Relaxed structures: P-3c1 Mg4Nb2O9(0001) on P6322 BaAl2O4(0001)

1 cell of Mg4Nb2O9(0001) on 1 of BaAl2O4(0001), with [2-1-10] along [11-20]; the film is strained by +0.9% and +0.9% in the plane and −0.4% along its normal. The learned potential PET-MAD placed the film on the substrate, for up to three pairs of terminations. DFT then relaxed up to 6 Å on each side of the interface, with the rest of the substrate held and the rest of the film rigid, and the same atoms of each slab alone.

The interface (10 Al, 5 Ba, 12 Mg, 6 Nb and 47 O atoms), relaxed in r2SCAN+rVV10:
80
Lattice="5.1834 0 0 -2.5917 4.489 0 0 0 56" pbc="T T F"
O 2.599 1.495 7.483
Ba 2.587 4.488 7.742
Al 2.592 1.497 9.213
O 3.359 0.008 9.798
O 0.914 1.577 9.789
O 3.496 2.91 9.794
Al -0.001 2.993 10.272
Ba -0.001 0.001 12.012
O 0 2.989 12.013
Al 0 2.993 13.753
O 1.823 0 14.231
O -0.911 1.579 14.231
O 1.68 2.91 14.231
Al 2.592 1.496 14.708
Ba 0 0 16.448
O 2.592 1.496 16.448
Al 2.592 1.496 18.187
O 3.361 0 18.664
O 0.911 1.579 18.664
O -1.68 2.91 18.664
Al 0 2.993 19.142
Ba 0 0 20.881
O 0 2.993 20.881
Al 0 2.993 22.62
O 1.823 0 23.098
O -0.911 1.579 23.098
O 1.68 2.91 23.098
Al 2.592 1.496 23.589
O 2.591 1.496 25.333
Ba 2.59 4.489 25.257
Al 2.589 1.496 27.082
O 0.848 1.553 27.53
O -1.674 2.974 27.53
O 0.817 4.448 27.53
Al -0.003 2.992 28.308
Mg 2.588 4.487 28.663
O -0.865 1.675 29.73
O 1.564 2.904 29.73
O -0.714 4.395 29.73
Nb 2.587 1.495 30.522
Mg -0.005 2.991 31.232
O 3.335 0.204 32.031
O 1.093 1.492 32.031
O 3.33 2.789 32.031
Mg 2.586 4.488 32.832
Nb 2.585 1.495 33.539
O 1.608 0.067 34.329
O 4.311 1.362 34.33
O 1.838 3.056 34.33
Mg -0.007 2.991 35.268
Mg 2.585 4.488 35.735
O 0.859 1.627 36.675
O -1.62 2.923 36.672
O 0.741 4.423 36.674
Nb 2.585 1.495 37.461
Mg -0.006 2.991 38.167
O 1.833 0.205 38.969
O 4.078 1.489 38.97
O 1.844 2.792 38.97
Mg 2.585 4.488 39.778
Nb 2.585 1.495 40.478
O 3.561 0.068 41.27
O 0.86 1.363 41.267
O 3.331 3.055 41.271
Mg -0.007 2.991 42.208
Mg 2.584 4.488 42.674
O -0.872 1.629 43.612
O 1.606 2.921 43.612
O -0.757 4.425 43.614
Nb 2.586 1.496 44.415
Mg -0.007 2.991 45.062
O 3.33 0.183 45.923
O 1.073 1.505 45.922
O 3.347 2.799 45.92
Mg 5.175 0 46.844
Nb 2.583 1.498 47.421
O 1.629 0.098 48.222
O 4.275 1.37 48.219
O 1.849 3.026 48.218
Mg -0.008 2.994 48.529

The strained slab of P-3c1 Mg4Nb2O9(0001) alone (12 Mg, 6 Nb and 27 O atoms), relaxed in r2SCAN+rVV10:
45
Lattice="5.1834 0 0 -2.5917 4.489 0 0 0 33.6" pbc="T T F"
Mg 2.581 4.487 7.295
O -0.916 1.625 7.552
O 1.626 2.889 7.552
O -0.74 4.458 7.552
Nb 2.582 1.494 8.353
Mg -0.01 2.991 8.909
O 3.35 0.188 9.848
O 1.067 1.484 9.849
O 3.329 2.813 9.848
Mg 2.582 4.488 10.713
Nb 2.582 1.495 11.351
O 1.605 0.067 12.155
O 4.308 1.362 12.155
O 1.835 3.057 12.156
Mg -0.009 2.991 13.094
Mg 2.582 4.488 13.561
O 0.856 1.627 14.5
O -1.622 2.923 14.497
O 0.738 4.423 14.5
Nb 2.583 1.496 15.287
Mg -0.009 2.992 15.993
O 1.83 0.205 16.795
O 4.076 1.49 16.796
O 1.842 2.793 16.796
Mg 2.583 4.489 17.604
Nb 2.583 1.496 18.304
O 3.558 0.068 19.096
O 0.857 1.363 19.092
O 3.329 3.055 19.096
Mg -0.01 2.992 20.033
Mg 2.582 4.488 20.5
O -0.874 1.629 21.438
O 1.604 2.921 21.438
O -0.76 4.425 21.44
Nb 2.583 1.496 22.24
Mg -0.01 2.991 22.888
O 3.327 0.183 23.749
O 1.07 1.505 23.748
O 3.344 2.799 23.746
Mg 5.173 0.001 24.67
Nb 2.581 1.498 25.247
O 1.626 0.098 26.047
O 4.272 1.37 26.044
O 1.847 3.027 26.044
Mg -0.01 2.994 26.355

The interface (10 Al, 5 Ba, 12 Mg, 6 Nb and 47 O atoms), relaxed in r2SCAN+rVV10:
80
Lattice="5.1834 0 0 -2.5917 4.489 0 0 0 56" pbc="T T F"
Al 2.585 1.495 7.33
O 3.333 0.004 7.548
O 0.919 1.592 7.54
O 3.5 2.888 7.56
Al -0.005 2.991 7.981
O 0.004 2.99 9.73
Ba 2.587 4.488 9.714
Al 0 2.993 11.469
O 1.823 0 11.946
O -0.911 1.579 11.946
O 1.68 2.91 11.946
Al 2.592 1.496 12.424
Ba 0 0 14.163
O 2.592 1.496 14.163
Al 2.592 1.496 15.902
O 3.361 0 16.379
O 0.911 1.579 16.379
O -1.68 2.91 16.379
Al 0 2.993 16.857
Ba 0 0 18.596
O 0 2.993 18.596
Al 0 2.993 20.335
O 1.823 0 20.813
O -0.911 1.579 20.813
O 1.68 2.91 20.813
Al 2.592 1.496 21.29
O 2.593 1.5 23.031
Ba 2.586 4.482 23.029
Al 2.582 1.487 24.771
O 0.897 1.563 25.242
O 0.759 4.475 25.241
O 3.49 2.901 25.264
Al -0.008 2.98 25.753
Ba 2.58 4.476 27.403
O 0.007 2.983 27.487
Mg -0.008 2.978 29.359
O 3.554 0.097 29.865
O 0.896 1.331 29.863
O 3.295 3.014 29.86
Nb 2.582 1.482 30.684
Mg 2.582 4.474 31.268
O 1.829 0.172 32.175
O 4.091 1.485 32.174
O 1.823 2.787 32.174
Mg -0.011 2.977 33.012
Nb 2.581 1.481 33.681
O 0.855 1.614 34.477
O -1.624 2.909 34.477
O 0.738 4.409 34.477
Mg 2.581 4.473 35.415
Mg -0.011 2.977 35.882
O 1.603 0.052 36.822
O 4.306 1.348 36.821
O 1.834 3.042 36.819
Nb 2.581 1.481 37.608
Mg 2.581 4.474 38.315
O 3.323 0.184 39.116
O 1.087 1.488 39.117
O 3.333 2.771 39.117
Mg -0.011 2.978 39.925
Nb 2.581 1.481 40.626
O -0.878 1.612 41.417
O 1.603 2.907 41.418
O -0.759 4.41 41.414
Mg 2.581 4.473 42.355
Mg -0.011 2.976 42.821
O 3.556 0.051 43.761
O 0.857 1.347 43.759
O 3.329 3.043 43.759
Nb 2.581 1.482 44.562
Mg 2.581 4.473 45.209
O 1.817 0.176 46.07
O 4.09 1.47 46.07
O 1.833 2.793 46.067
Mg -0.013 2.977 46.991
Nb 2.578 1.481 47.569
O 0.887 1.609 48.365
O -1.649 2.882 48.366
O 0.721 4.443 48.369
Mg 2.578 4.474 48.676
